Relaxed point defects in LiScTe2 (R-3m)

Each is one defect in a periodic cell, named by the atoms that it adds and removes. Nearby atoms may have rearranged, and its site needn't be the most stable one. Unless it was free, the lattice is the bulk crystal's, which may come from another functional.

One interstitial H atom (HLi3Sc3Te6), relaxed in r2SCAN with the lattice free:
13
Lattice="6.2207 3.6302 -0.0231 -6.2207 3.6303 -0.0228 0.0002 -2.4645 6.9908" pbc="T T T"
Li -1.821 3.664 -0.019
Li 6.083 3.664 -0.019
Te 2.131 1.088 1.6
Te -2.023 1.214 1.823
Te 0.064 4.844 1.8
Sc -4.09 2.446 3.471
Sc 0.135 2.446 3.472
Sc 4.127 2.446 3.472
H 2.131 2.456 3.454
Te 0.065 0.046 5.14
Te -2.024 3.676 5.117
Te 2.131 3.801 5.339
Li 2.131 1.212 6.966
